Relaxed structures from a DFT study of Cl on C's site in C (Fd-3m)

They can include metastable forms, forms that only their symmetry keeps from distorting, and reference structures, such as a clean host or a free molecule. Many lattices were held, and may come from another functional. Learned potentials proposed many of the starting structures, and made any amorphous part.

A supercell with the defect (215 C and 1 Cl atoms, net moment 3 μB), relaxed in HSE06:
216
Lattice="0 0 10.6793 0 -10.6793 0 10.6793 0 0" pbc="T T T"
C 4.149 -6.881 0.239
C 2.031 -4.708 0.256
C 0.44 -10.239 0.444
C 4.007 -10.242 0.44
C 7.573 -10.243 0.444
C 2.225 -8.468 0.441
C 5.82 -8.495 0.434
C 9.343 -8.458 0.444
C 0.443 -6.673 0.447
C 7.568 -6.678 0.442
C 9.342 -4.894 0.444
C 0.419 -3.087 0.447
C 7.566 -3.113 0.447
C 2.223 -1.331 0.444
C 5.789 -1.333 0.446
C 9.338 -1.33 0.445
C 5.783 -4.904 0.455
C 4.001 -3.107 0.457
C 3.114 -9.353 1.33
C 6.692 -9.362 1.33
C 10.22 -9.359 1.335
C 1.307 -7.592 1.345
C 4.934 -7.623 1.298
C 8.454 -7.566 1.334
Cl 3.397 -5.779 1.341
C 6.678 -5.784 1.335
C 10.232 -5.785 1.335
C 1.308 -3.978 1.324
C 8.455 -4.003 1.336
C 3.114 -2.216 1.339
C 6.693 -2.206 1.34
C 10.22 -2.21 1.334
C 1.332 -0.445 1.335
C 4.897 -0.445 1.335
C 8.456 -0.445 1.335
C 4.937 -3.944 1.373
C 2.222 -10.238 2.226
C 5.789 -10.236 2.224
C 9.338 -10.239 2.224
C 0.418 -8.483 2.222
C 4 -8.462 2.213
C 7.565 -8.456 2.223
C 5.783 -6.664 2.216
C 9.342 -6.676 2.226
C 0.444 -4.898 2.222
C 7.568 -4.891 2.228
C 2.227 -3.102 2.229
C 5.822 -3.073 2.237
C 9.343 -3.112 2.226
C 0.441 -1.331 2.226
C 4.007 -1.328 2.23
C 7.574 -1.326 2.226
C 2.031 -6.864 2.412
C 4.155 -4.685 2.435
C 1.33 -9.356 3.12
C 4.894 -9.344 3.112
C 8.452 -9.344 3.116
C 3.096 -7.595 3.145
C 6.671 -7.561 3.112
C 10.223 -7.569 3.119
C 1.308 -5.796 3.141
C 8.455 -5.784 3.116
C 6.693 -3.992 3.127
C 10.235 -4.005 3.115
C 1.333 -2.22 3.117
C 4.904 -2.202 3.129
C 8.459 -2.221 3.118
C 3.115 -0.443 3.117
C 6.679 -0.44 3.118
C 10.232 -0.445 3.117
C 4.937 -5.746 3.176
C 3.12 -3.943 3.177
C 0.442 -10.238 4.008
C 4.005 -10.234 4.008
C 7.565 -10.231 4.005
C 2.226 -8.484 4.034
C 5.782 -8.451 4.001
C 9.34 -8.456 4.006
C 0.419 -6.672 4.032
C 4.001 -6.663 4.012
C 7.566 -6.672 4.006
C 2.227 -4.891 4.017
C 5.822 -4.883 4.047
C 9.343 -4.894 4.008
C 0.445 -3.114 4.005
C 7.574 -3.108 4.012
C 2.224 -1.329 4.01
C 5.791 -1.323 4.013
C 9.346 -1.333 4.007
C 4.008 -3.069 4.05
C 3.114 -9.359 4.909
C 6.674 -9.342 4.893
C 10.233 -9.345 4.895
C 1.33 -7.569 4.906
C 4.894 -7.561 4.894
C 8.453 -7.565 4.895
C 3.114 -5.78 4.903
C 6.693 -5.78 4.913
C 10.22 -5.785 4.909
C 1.333 -4.003 4.9
C 4.904 -3.99 4.918
C 8.459 -4.001 4.899
C 3.116 -2.202 4.918
C 6.679 -2.22 4.9
C 10.235 -2.224 4.896
C 1.332 -0.445 4.897
C 4.898 -0.44 4.899
C 8.455 -0.443 4.896
C 2.225 -10.241 5.791
C 5.787 -10.233 5.783
C 9.344 -10.234 5.785
C 0.442 -8.457 5.788
C 4.005 -8.457 5.785
C 7.565 -8.455 5.782
C 2.223 -6.675 5.788
C 5.789 -6.674 5.786
C 9.338 -6.674 5.789
C 0.441 -4.894 5.788
C 4.007 -4.89 5.792
C 7.574 -4.893 5.794
C 2.224 -3.109 5.79
C 5.791 -3.107 5.796
C 9.346 -3.113 5.786
C 0.444 -1.335 5.785
C 4.005 -1.324 5.795
C 7.567 -1.333 5.787
C 1.332 -9.347 6.674
C 4.898 -9.348 6.67
C 8.455 -9.345 6.673
C 3.114 -7.567 6.672
C 6.678 -7.567 6.67
C 10.232 -7.567 6.674
C 1.332 -5.785 6.674
C 4.897 -5.785 6.675
C 8.456 -5.785 6.675
C 3.115 -4.002 6.677
C 6.679 -4.002 6.679
C 10.232 -4.003 6.675
C 1.332 -2.222 6.675
C 4.898 -2.221 6.68
C 8.455 -2.224 6.676
C 3.115 -0.445 6.675
C 6.676 -0.445 6.675
C 10.234 -0.445 6.674
C 0.444 -10.235 7.564
C 4.005 -10.245 7.554
C 7.567 -10.236 7.562
C 2.224 -8.46 7.558
C 5.79 -8.462 7.554
C 9.345 -8.456 7.563
C 0.44 -6.676 7.56
C 4.007 -6.679 7.557
C 7.573 -6.676 7.556
C 2.222 -4.894 7.56
C 5.789 -4.895 7.563
C 9.338 -4.895 7.56
C 0.442 -3.112 7.561
C 4.005 -3.112 7.564
C 7.565 -3.114 7.568
C 2.225 -1.329 7.558
C 5.787 -1.336 7.566
C 9.344 -1.335 7.564
C 3.116 -9.367 8.432
C 6.678 -9.349 8.45
C 1.332 -7.567 8.449
C 4.903 -7.579 8.432
C 3.114 -5.789 8.446
C 6.692 -5.789 8.437
C 10.22 -5.784 8.439
C 1.33 -4 8.443
C 3.114 -2.21 8.44
C 10.234 -9.346 8.453
C 8.458 -7.568 8.45
C 4.894 -4.008 8.455
C 8.452 -4.004 8.454
C 6.674 -2.227 8.457
C 10.233 -2.224 8.454
C 1.332 -0.445 8.451
C 4.898 -0.45 8.451
C 8.455 -0.447 8.453
C 2.224 -10.241 9.339
C 5.79 -10.245 9.337
C 9.345 -10.236 9.343
C 0.444 -8.456 9.343
C 4.007 -8.499 9.3
C 7.573 -8.461 9.338
C 2.225 -6.679 9.331
C 5.82 -6.686 9.304
C 9.343 -6.676 9.341
C 0.418 -4.897 9.316
C 4 -4.906 9.337
C 7.565 -4.897 9.343
C 2.226 -3.085 9.315
C 5.782 -3.118 9.348
C 9.34 -3.113 9.343
C 0.442 -1.331 9.342
C 4.005 -1.335 9.342
C 7.565 -1.338 9.344
C 1.332 -9.35 10.232
C 4.903 -9.366 10.22
C 8.458 -9.349 10.231
C 3.118 -7.625 10.174
C 6.691 -7.576 10.223
C 10.234 -7.565 10.234
C 1.307 -5.775 10.207
C 4.934 -5.822 10.176
C 8.454 -5.786 10.233
C 3.096 -3.975 10.204
C 6.671 -4.008 10.238
C 10.223 -4.001 10.23
C 1.33 -2.214 10.229
C 4.894 -2.226 10.237
C 8.453 -2.225 10.233
C 3.115 -0.448 10.232
C 6.678 -0.449 10.232
C 10.232 -0.446 10.232

A supercell with the defect (215 C and 1 Cl atoms, net moment 1 μB), relaxed in HSE06:
216
Lattice="0 0 10.6793 0 -10.6793 0 10.6793 0 0" pbc="T T T"
Cl 4.05 -3.16 0.113
C 0.437 -10.226 0.449
C 7.606 -10.196 0.445
C 2.222 -8.464 0.447
C 5.79 -8.45 0.445
C 9.344 -8.454 0.445
C 0.407 -6.716 0.445
C 3.995 -6.692 0.444
C 7.569 -6.679 0.441
C 5.806 -4.916 0.426
C 9.34 -4.9 0.445
C 7.582 -3.105 0.444
C 9.354 -1.332 0.447
C 4.018 -10.225 0.451
C 2.121 -5.006 0.452
C 0.436 -3.128 0.452
C 2.207 -1.317 0.466
C 5.896 -1.231 0.452
C 3.117 -9.343 1.34
C 6.686 -9.331 1.337
C 10.23 -9.341 1.337
C 1.324 -7.581 1.338
C 4.893 -7.568 1.335
C 8.455 -7.565 1.334
C 3.087 -5.818 1.332
C 6.686 -5.796 1.327
C 10.221 -5.796 1.337
C 4.953 -4.063 1.337
C 1.309 -4.026 1.339
C 8.458 -4.003 1.335
C 6.708 -2.197 1.331
C 10.233 -2.227 1.34
C 1.313 -0.424 1.337
C 4.916 -0.419 1.338
C 8.471 -0.434 1.338
C 2.955 -2.066 1.506
C 2.223 -10.226 2.232
C 5.793 -10.219 2.233
C 9.35 -10.23 2.23
C 0.441 -8.46 2.23
C 4.005 -8.455 2.23
C 7.567 -8.447 2.228
C 2.215 -6.693 2.233
C 5.783 -6.674 2.219
C 9.337 -6.677 2.228
C 0.43 -4.903 2.233
C 3.983 -4.895 2.204
C 7.564 -4.893 2.219
C 2.196 -3.109 2.244
C 5.785 -3.093 2.204
C 9.345 -3.115 2.23
C 0.437 -1.333 2.232
C 3.999 -1.307 2.244
C 7.582 -1.325 2.233
C 1.333 -9.345 3.121
C 4.898 -9.337 3.122
C 8.456 -9.341 3.117
C 3.111 -7.571 3.12
C 6.674 -7.56 3.115
C 10.231 -7.566 3.117
C 1.329 -5.791 3.118
C 4.889 -5.783 3.105
C 8.449 -5.784 3.115
C 3.109 -3.998 3.108
C 6.672 -3.999 3.105
C 10.226 -4.008 3.123
C 1.31 -2.229 3.139
C 4.888 -2.219 3.108
C 8.461 -2.221 3.12
C 3.119 -0.42 3.139
C 6.68 -0.439 3.117
C 10.234 -0.444 3.121
C 0.448 -10.237 4.011
C 4.007 -10.222 4.019
C 7.568 -10.23 4.007
C 2.224 -8.459 4.011
C 9.344 -8.454 4.007
C 5.786 -8.447 4.006
C 0.441 -6.678 4.007
C 4.001 -6.672 4.001
C 7.561 -6.671 4.004
C 2.222 -4.896 4.002
C 5.779 -4.889 3.997
C 9.337 -4.896 4.006
C 0.433 -3.117 4.019
C 4.003 -3.113 4.001
C 7.562 -3.111 4.001
C 2.224 -1.334 4.016
C 5.786 -1.332 4.002
C 9.348 -1.334 4.011
C 3.117 -9.344 4.903
C 6.677 -9.34 4.894
C 10.236 -9.346 4.896
C 1.333 -7.569 4.895
C 4.894 -7.559 4.892
C 8.453 -7.563 4.894
C 3.112 -5.785 4.893
C 6.67 -5.78 4.89
C 10.23 -5.787 4.894
C 1.333 -4.007 4.898
C 4.892 -4.003 4.892
C 8.449 -4.004 4.892
C 3.116 -2.226 4.899
C 6.675 -2.223 4.893
C 10.234 -2.227 4.903
C 1.338 -0.448 4.903
C 4.897 -0.443 4.897
C 8.459 -0.443 4.895
C 2.229 -10.241 5.793
C 5.791 -10.231 5.781
C 9.35 -10.235 5.786
C 0.446 -8.46 5.786
C 4.005 -8.454 5.78
C 7.566 -8.452 5.783
C 2.222 -6.681 5.78
C 5.783 -6.669 5.782
C 9.342 -6.676 5.783
C 0.442 -4.9 5.781
C 4.003 -4.895 5.785
C 7.559 -4.893 5.782
C 2.228 -3.12 5.79
C 5.785 -3.113 5.785
C 9.344 -3.115 5.78
C 0.452 -1.339 5.793
C 4.01 -1.338 5.79
C 7.571 -1.332 5.78
C 1.338 -9.354 6.677
C 4.899 -9.339 6.667
C 8.459 -9.343 6.672
C 3.114 -7.577 6.665
C 6.675 -7.56 6.67
C 10.233 -7.569 6.672
C 1.329 -5.795 6.668
C 4.891 -5.784 6.675
C 8.45 -5.785 6.671
C 3.115 -4.011 6.68
C 6.674 -4.001 6.675
C 10.229 -4.009 6.667
C 1.343 -2.234 6.685
C 4.901 -2.225 6.68
C 8.467 -2.224 6.664
C 3.124 -0.453 6.685
C 6.685 -0.439 6.667
C 10.243 -0.448 6.677
C 3.999 -6.697 7.547
C 7.587 -3.109 7.546
C 0.453 -10.243 7.569
C 4.017 -10.227 7.558
C 7.575 -10.229 7.561
C 2.225 -8.466 7.562
C 5.79 -8.451 7.558
C 9.347 -8.457 7.563
C 0.44 -6.685 7.561
C 7.562 -6.672 7.562
C 2.216 -4.914 7.555
C 5.78 -4.89 7.576
C 9.341 -4.9 7.558
C 0.437 -3.127 7.558
C 4.011 -3.121 7.578
C 2.24 -1.35 7.589
C 5.804 -1.326 7.555
C 9.356 -1.335 7.561
C 6.687 -9.332 8.448
C 1.326 -7.586 8.449
C 4.895 -7.571 8.447
C 3.098 -5.837 8.422
C 10.222 -5.797 8.448
C 1.306 -4.03 8.439
C 8.461 -4.005 8.447
C 6.727 -2.208 8.422
C 4.92 -0.416 8.439
C 8.476 -0.436 8.448
C 3.12 -9.351 8.454
C 10.241 -9.351 8.453
C 8.454 -7.564 8.451
C 6.672 -5.782 8.455
C 4.883 -3.994 8.478
C 3.145 -2.255 8.495
C 10.241 -2.23 8.454
C 1.347 -0.457 8.465
C 5.813 -10.208 9.341
C 9.358 -10.231 9.343
C 0.442 -8.468 9.343
C 4.007 -8.46 9.342
C 7.573 -8.448 9.341
C 2.202 -6.712 9.337
C 5.783 -6.681 9.34
C 9.338 -6.683 9.341
C 3.949 -4.979 9.318
C 0.419 -4.923 9.341
C 7.571 -4.893 9.34
C 2.183 -3.181 9.347
C 5.868 -3.059 9.318
C 9.35 -3.117 9.342
C 4.071 -1.293 9.347
C 7.602 -1.312 9.337
C 2.236 -10.244 9.351
C 0.455 -1.346 9.351
C 1.336 -9.352 10.237
C 4.905 -9.337 10.233
C 8.475 -9.329 10.235
C 3.107 -7.581 10.231
C 6.678 -7.565 10.231
C 10.219 -7.585 10.235
C 1.265 -5.859 10.237
C 4.88 -5.809 10.227
C 8.455 -5.788 10.231
C 2.891 -4.286 10.163
C 6.699 -3.99 10.227
C 10.227 -4.015 10.234
C 8.471 -2.217 10.231
C 5.176 -2.001 10.163
C 6.749 -0.375 10.237
C 10.242 -0.446 10.237
C 1.335 -2.249 10.25
C 3.139 -0.445 10.25
